Relaxed structures: HfNBr on BiOI

In the stack, the two sheets are strained by up to about 3% to share a cell.

The stack (Bi22Br32Hf32I22N32O22), relaxed in r2SCAN+rVV10:
162
Lattice="12.7988 0 0 -3.8903 13.8555 0 0 0 30.3425" pbc="T T F"
I 4.477 0.63 7.012
I 0.633 1.89 7.012
I 9.588 3.149 7.012
I 5.744 4.408 7.013
I 1.899 5.668 7.012
I -1.945 6.928 7.012
I 7.01 8.187 7.012
I 3.165 9.447 7.012
I -0.679 10.707 7.012
I 8.275 11.966 7.012
I 4.431 13.226 7.012
Bi 10.877 0.629 8.864
Bi 7.034 1.888 8.864
Bi 3.189 3.148 8.864
Bi -0.657 4.408 8.864
Bi 8.298 5.669 8.863
Bi 4.454 6.928 8.864
Bi 0.61 8.188 8.864
Bi 9.566 9.448 8.864
Bi 5.72 10.707 8.864
Bi 1.875 11.967 8.864
Bi -1.969 13.226 8.864
O 0 0 10.068
O 6.398 0 10.088
O 2.555 1.26 10.088
O 8.954 1.26 10.068
O 5.11 2.519 10.068
O 11.51 2.519 10.089
O 1.266 3.78 10.069
O 7.666 3.779 10.088
O 3.822 5.037 10.087
O 10.222 5.038 10.068
O -0.022 6.298 10.087
O 6.378 6.298 10.068
O 2.533 7.557 10.067
O 8.932 7.556 10.087
O -1.313 8.817 10.067
O 5.088 8.818 10.086
O 1.244 10.078 10.087
O 7.641 10.076 10.068
O -2.601 11.337 10.087
O 3.797 11.337 10.068
O -0.046 12.596 10.068
O 6.352 12.596 10.087
Bi 4.479 0.63 11.293
Bi 0.635 1.89 11.292
Bi 9.588 3.149 11.291
Bi 5.743 4.408 11.29
Bi 1.898 5.667 11.29
Bi 10.852 6.927 11.29
Bi 7.008 8.188 11.29
Bi 3.164 9.449 11.291
Bi -0.679 10.708 11.292
Bi 8.276 11.966 11.293
Bi 4.433 13.224 11.293
I 10.871 0.624 13.142
I 7.024 1.887 13.144
I 3.183 3.147 13.148
I -0.654 4.407 13.148
I 8.309 5.666 13.14
I 4.465 6.929 13.129
I 0.615 8.194 13.127
I 9.563 9.456 13.134
I 5.717 10.712 13.144
I 1.875 11.965 13.149
I -1.97 13.22 13.146
Br 2.283 0.756 16.798
Br 11.643 1.621 16.802
Br 8.203 2.486 16.799
Br 4.759 3.349 16.794
Br 1.311 4.216 16.791
Br 10.661 5.082 16.795
Br 7.214 5.948 16.804
Br 3.772 6.81 16.814
Br 0.333 7.672 16.816
Br 9.694 8.534 16.809
Br 6.252 9.403 16.797
Br 2.809 10.271 16.788
Br -0.636 11.14 16.782
Br 8.72 12.007 16.783
Br 5.275 12.875 16.786
Br 1.834 13.743 16.793
Hf 7.695 0.458 18.777
Hf 4.252 1.325 18.778
Hf 0.809 2.191 18.779
Hf 10.165 3.057 18.779
Hf 6.722 3.922 18.78
Hf 3.279 4.789 18.78
Hf -0.163 5.654 18.781
Hf 9.192 6.52 18.781
Hf 5.75 7.386 18.782
Hf 2.307 8.251 18.782
Hf -1.136 9.117 18.781
Hf 8.22 9.983 18.779
Hf 4.777 10.85 18.777
Hf 1.334 11.716 18.776
Hf -2.108 12.582 18.776
Hf 7.247 13.448 18.777
N 0.315 0.177 19.217
N 9.671 1.043 19.217
N 6.229 1.91 19.218
N 2.786 2.777 19.217
N -0.657 3.643 19.218
N 8.698 4.509 19.219
N 5.255 5.373 19.221
N 1.812 6.239 19.221
N -1.631 7.105 19.222
N 7.725 7.973 19.22
N 4.283 8.84 19.219
N 0.84 9.707 19.217
N -2.603 10.572 19.216
N 6.753 11.437 19.215
N 3.31 12.301 19.216
N -0.133 13.167 19.216
N 7.69 0.449 20.942
N 4.247 1.315 20.942
N 0.805 2.181 20.943
N 10.16 3.047 20.943
N 6.718 3.913 20.944
N 3.274 4.779 20.944
N -0.168 5.646 20.944
N 9.187 6.512 20.944
N 5.745 7.378 20.944
N 2.301 8.244 20.944
N -1.14 9.11 20.943
N 8.215 9.976 20.942
N 4.773 10.842 20.942
N 1.329 11.708 20.942
N -2.113 12.574 20.942
N 7.242 13.439 20.942
Hf 0.31 0.17 21.382
Hf 9.666 1.036 21.382
Hf 6.223 1.902 21.382
Hf 2.78 2.768 21.382
Hf -0.663 3.634 21.382
Hf 8.693 4.5 21.382
Hf 5.25 5.365 21.383
Hf 1.807 6.231 21.383
Hf -1.635 7.097 21.383
Hf 7.721 7.964 21.383
Hf 4.278 8.83 21.383
Hf 0.835 9.697 21.382
Hf -2.608 10.562 21.382
Hf 6.748 11.428 21.382
Hf 3.305 12.293 21.382
Hf -0.137 13.16 21.382
Br 2.28 0.745 23.361
Br 11.635 1.61 23.361
Br 8.193 2.476 23.361
Br 4.75 3.342 23.361
Br 1.307 4.208 23.361
Br 10.663 5.074 23.362
Br 7.22 5.941 23.361
Br 3.777 6.806 23.362
Br 0.334 7.673 23.361
Br 9.69 8.539 23.361
Br 6.247 9.405 23.361
Br 2.805 10.27 23.361
Br -0.638 11.137 23.361
Br 8.718 12.002 23.361
Br 5.275 12.868 23.361
Br 1.832 13.734 23.361
